Relaxed structures: Fm-3m LiF(100) on F-43m CdTe(100)

5 cells of LiF(100) on 2 of CdTe(100), with [031] along [001]; the film is strained by +4.1% and +4.1% in the plane and −2.2% along its normal. The learned potential PET-MAD placed the film on the substrate, for up to three pairs of terminations. DFT then relaxed up to 6 Å on each side of the interface, with the rest of the substrate held and the rest of the film rigid, and the same atoms of each slab alone.

The interface (14 Cd, 45 F, 45 Li and 14 Te atoms), relaxed in r2SCAN+rVV10:
118
Lattice="4.6152 4.6152 0 -4.6152 4.6152 0 0 0 51.84" pbc="T T F"
Te -0.323 2.311 6.75
Cd 2.305 2.304 6.714
Te 0.319 6.923 6.745
Cd 0 0.001 8.426
Cd 0 4.618 8.429
Te -2.309 4.63 10.076
Te 2.308 4.602 10.076
Cd -2.308 2.308 11.701
Cd 2.308 2.308 11.701
Te 0 2.308 13.333
Te 0 6.923 13.333
Cd 0 0 14.964
Cd 0 4.615 14.964
Te -2.308 4.615 16.596
Te 2.308 4.615 16.596
Cd -2.308 2.308 18.228
Cd 2.308 2.308 18.228
Te 0 2.308 19.86
Te 0 6.923 19.86
Cd 0 0 21.491
Cd 0 4.615 21.491
Te -2.295 4.598 23.112
Te 2.295 4.627 23.111
Cd -2.308 6.92 24.718
Cd 2.307 6.92 24.773
Te 0.025 1.992 26.41
Te -0.025 7.233 26.41
Cd -0.001 4.612 26.883
F -0.004 4.609 29.386
F -0.948 1.836 29.632
Li 0.93 2.671 29.566
Li -1.912 3.653 29.636
F 2.758 3.697 29.557
F -2.758 5.512 29.557
Li 1.914 5.565 29.636
Li -0.929 6.531 29.567
F 0.95 7.373 29.632
Li -0.002 9.218 29.568
Li -0.905 1.838 31.53
F 0.922 2.771 31.502
F -1.82 3.701 31.531
Li 2.757 3.688 31.501
Li -0.001 4.606 31.503
Li -2.761 5.52 31.503
F 1.821 5.509 31.53
F -0.921 6.439 31.503
Li 0.902 7.373 31.531
F 0 9.22 31.523
F -0.923 1.835 33.461
Li 0.926 2.761 33.459
Li -1.844 3.685 33.464
F 2.77 3.677 33.457
F 0.001 4.605 33.462
F -2.769 5.534 33.457
Li 1.84 5.522 33.464
Li -0.929 6.448 33.459
F 0.923 7.374 33.461
Li -0.004 9.22 33.46
Li -0.923 1.836 35.404
F 0.923 2.759 35.404
F -1.846 3.682 35.404
Li 2.769 3.682 35.404
Li 0 4.605 35.404
Li -2.769 5.528 35.404
F 1.846 5.528 35.404
F -0.923 6.451 35.404
Li 0.923 7.374 35.404
F 0 9.22 35.404
F -0.923 1.836 37.343
Li 0.923 2.759 37.343
Li -1.846 3.682 37.343
F 2.769 3.682 37.343
F 0 4.605 37.343
F -2.769 5.528 37.343
Li 1.846 5.528 37.343
Li -0.923 6.451 37.343
F 0.923 7.374 37.343
Li 0 9.22 37.343
Li -0.923 1.836 39.281
F 0.923 2.759 39.281
F -1.846 3.682 39.281
Li 2.769 3.682 39.281
Li 0 4.605 39.281
Li -2.769 5.528 39.281
F 1.846 5.528 39.281
F -0.923 6.451 39.281
Li 0.923 7.374 39.281
F 0 9.22 39.281
F -0.923 1.836 41.22
Li 0.923 2.759 41.22
Li -1.846 3.682 41.22
F 2.769 3.682 41.22
F 0 4.605 41.22
F -2.769 5.528 41.22
Li 1.846 5.528 41.22
Li -0.923 6.451 41.22
F 0.923 7.374 41.22
Li 0 9.22 41.22
Li -0.912 1.843 43.174
F 0.922 2.757 43.162
F -1.847 3.68 43.162
Li 2.781 3.689 43.174
Li 0.011 4.612 43.174
Li -2.758 5.535 43.174
F 1.845 5.526 43.162
F -0.924 6.449 43.162
Li 0.934 7.381 43.174
F -0.001 9.218 43.162
F -0.92 1.835 45.146
Li 0.925 2.76 45.069
Li -1.844 3.683 45.069
F 2.772 3.681 45.146
F 0.003 4.604 45.146
F -2.766 5.527 45.146
Li 1.848 5.529 45.069
Li -0.921 6.452 45.069
F 0.926 7.373 45.146
Li 0.002 9.221 45.069

The strained slab of Fm-3m LiF(100) alone (45 F and 45 Li atoms), relaxed in r2SCAN+rVV10:
90
Lattice="4.6152 4.6152 0 -4.6152 4.6152 0 0 0 28.8" pbc="T T F"
F -0.922 1.834 6.611
F 2.772 3.682 6.612
F 0.002 4.605 6.611
F -2.767 5.527 6.612
F 0.925 7.374 6.611
Li 0.922 2.756 6.67
Li -1.851 3.681 6.67
Li 1.85 5.526 6.671
Li -0.921 6.449 6.671
Li -0.001 9.218 6.672
Li -0.924 1.834 8.568
F 0.924 2.759 8.58
F -1.844 3.682 8.58
Li 2.766 3.681 8.567
Li -0.002 4.603 8.564
Li -2.77 5.525 8.568
F 1.848 5.528 8.58
F -0.92 6.451 8.58
Li 0.919 7.372 8.568
F 0.002 9.22 8.581
F -0.921 1.836 10.521
Li 0.918 2.759 10.522
Li -1.85 3.681 10.523
F 2.77 3.682 10.521
F 0.001 4.605 10.521
F -2.768 5.528 10.521
Li 1.842 5.526 10.522
Li -0.926 6.45 10.522
F 0.925 7.374 10.521
Li -0.003 9.22 10.522
Li -0.924 1.836 12.466
F 0.922 2.759 12.466
F -1.847 3.682 12.466
Li 2.769 3.682 12.466
Li -0.001 4.605 12.466
Li -2.77 5.528 12.466
F 1.846 5.528 12.466
F -0.924 6.451 12.466
Li 0.922 7.374 12.466
F -0.001 9.22 12.466
F -0.924 1.836 14.404
Li 0.922 2.759 14.404
Li -1.847 3.682 14.404
F 2.769 3.682 14.404
F -0.001 4.605 14.404
F -2.77 5.528 14.404
Li 1.846 5.528 14.404
Li -0.924 6.451 14.404
F 0.922 7.374 14.404
Li -0.001 9.22 14.404
Li -0.924 1.836 16.343
F 0.922 2.759 16.343
F -1.847 3.682 16.343
Li 2.769 3.682 16.343
Li -0.001 4.605 16.343
Li -2.77 5.528 16.343
F 1.846 5.528 16.343
F -0.924 6.451 16.343
Li 0.922 7.374 16.343
F -0.001 9.22 16.343
F -0.924 1.836 18.282
Li 0.922 2.759 18.282
Li -1.847 3.682 18.282
F 2.769 3.682 18.282
F -0.001 4.605 18.282
F -2.77 5.528 18.282
Li 1.846 5.528 18.282
Li -0.924 6.451 18.282
F 0.922 7.374 18.282
Li -0.001 9.22 18.282
Li -0.912 1.843 20.236
F 0.922 2.757 20.224
F -1.847 3.68 20.224
Li 2.78 3.689 20.236
Li 0.011 4.612 20.236
Li -2.758 5.535 20.236
F 1.845 5.526 20.224
F -0.924 6.449 20.224
Li 0.934 7.381 20.236
F -0.001 9.218 20.224
Li 0.925 2.76 22.131
Li -1.845 3.683 22.131
Li 1.848 5.529 22.131
Li -0.921 6.452 22.131
Li 0.002 9.222 22.131
F -0.921 1.835 22.208
F 2.772 3.682 22.208
F 0.003 4.605 22.208
F -2.767 5.528 22.208
F 0.925 7.374 22.208

The interface (14 Cd, 45 F, 45 Li and 14 Te atoms), relaxed in r2SCAN+rVV10:
118
Lattice="4.6152 4.6152 0 -4.6152 4.6152 0 0 0 56" pbc="T T F"
Te -0.024 2.299 7.039
Cd 0.002 0.595 9.11
Cd 0.013 4.02 9.1
Te -2.304 4.622 10.624
Te 2.309 4.622 10.635
Cd -2.283 6.926 12.279
Cd 2.286 6.935 12.281
Te 0 2.308 13.902
Te 0 6.923 13.902
Cd 0 0 15.533
Cd 0 4.615 15.533
Te -2.308 4.615 17.165
Te 2.308 4.615 17.165
Cd -2.308 2.308 18.797
Cd 2.308 2.308 18.797
Te 0 2.308 20.428
Te 0 6.923 20.428
Cd 0 0 22.06
Cd 0 4.615 22.06
Te -2.308 4.615 23.692
Te 2.308 4.615 23.692
Cd 2.316 2.331 25.318
Cd 2.281 6.907 25.3
Te -0.021 2.293 26.922
Te 0.003 6.896 26.965
Cd -4.021 4.593 28.45
Cd -0.606 4.547 28.481
Te -2.325 4.874 30.497
F 0.912 1.115 33.385
F -1.845 2.02 33.383
Li 0.002 2.949 33.433
Li -2.78 3.828 33.433
F 1.859 3.877 33.363
F -0.893 4.8 33.388
Li 3.693 4.803 33.441
Li 0.931 5.723 33.436
Li -1.844 6.668 33.426
F 0.005 7.569 33.375
Li 0.925 1.106 35.33
Li -1.841 2.028 35.336
F 0.007 2.954 35.343
F -2.764 3.876 35.339
Li 1.846 3.878 35.329
Li -0.924 4.801 35.327
F 3.696 4.798 35.345
F 0.932 5.725 35.345
F -1.842 6.651 35.338
Li -0.001 7.567 35.332
F 0.929 1.111 37.28
F -1.841 2.033 37.282
Li 0.003 2.955 37.282
Li -2.769 3.878 37.282
F 1.851 3.878 37.282
F -0.919 4.803 37.279
Li 3.691 4.8 37.283
Li 0.923 5.724 37.282
Li -1.848 6.651 37.281
F 0.005 7.572 37.281
Li 0.927 1.111 39.224
Li -1.843 2.034 39.224
F 0.004 2.957 39.224
F -2.765 3.88 39.224
Li 1.85 3.88 39.224
Li -0.919 4.803 39.224
F 3.696 4.803 39.224
F 0.927 5.726 39.224
F -1.843 6.649 39.224
Li 0.004 7.572 39.224
F 0.927 1.111 41.163
F -1.843 2.034 41.163
Li 0.004 2.957 41.163
Li -2.765 3.88 41.163
F 1.85 3.88 41.163
F -0.919 4.803 41.163
Li 3.696 4.803 41.163
Li 0.927 5.726 41.163
Li -1.843 6.649 41.163
F 0.004 7.572 41.163
Li 0.927 1.111 43.102
Li -1.843 2.034 43.102
F 0.004 2.957 43.102
F -2.765 3.88 43.102
Li 1.85 3.88 43.102
Li -0.919 4.803 43.102
F 3.696 4.803 43.102
F 0.927 5.726 43.102
F -1.843 6.649 43.102
Li 0.004 7.572 43.102
F 0.927 1.111 45.04
F -1.843 2.034 45.04
Li 0.004 2.957 45.04
Li -2.765 3.88 45.04
F 1.85 3.88 45.04
F -0.919 4.803 45.04
Li 3.696 4.803 45.04
Li 0.927 5.726 45.04
Li -1.843 6.649 45.04
F 0.004 7.572 45.04
Li 0.938 1.117 46.994
Li -1.831 2.041 46.994
F 0.003 2.954 46.982
F -2.766 3.877 46.982
Li 1.861 3.887 46.994
Li -0.908 4.81 46.994
F 3.695 4.801 46.982
F 0.926 5.724 46.982
F -1.843 6.647 46.982
Li 0.015 7.579 46.994
Li 0.006 2.958 48.889
Li -2.763 3.881 48.889
Li 3.698 4.804 48.889
Li 0.929 5.727 48.889
Li -1.84 6.65 48.889
F 0.93 1.11 48.966
F -1.839 2.033 48.966
F 1.853 3.879 48.966
F -0.916 4.802 48.966
F 0.007 7.571 48.966
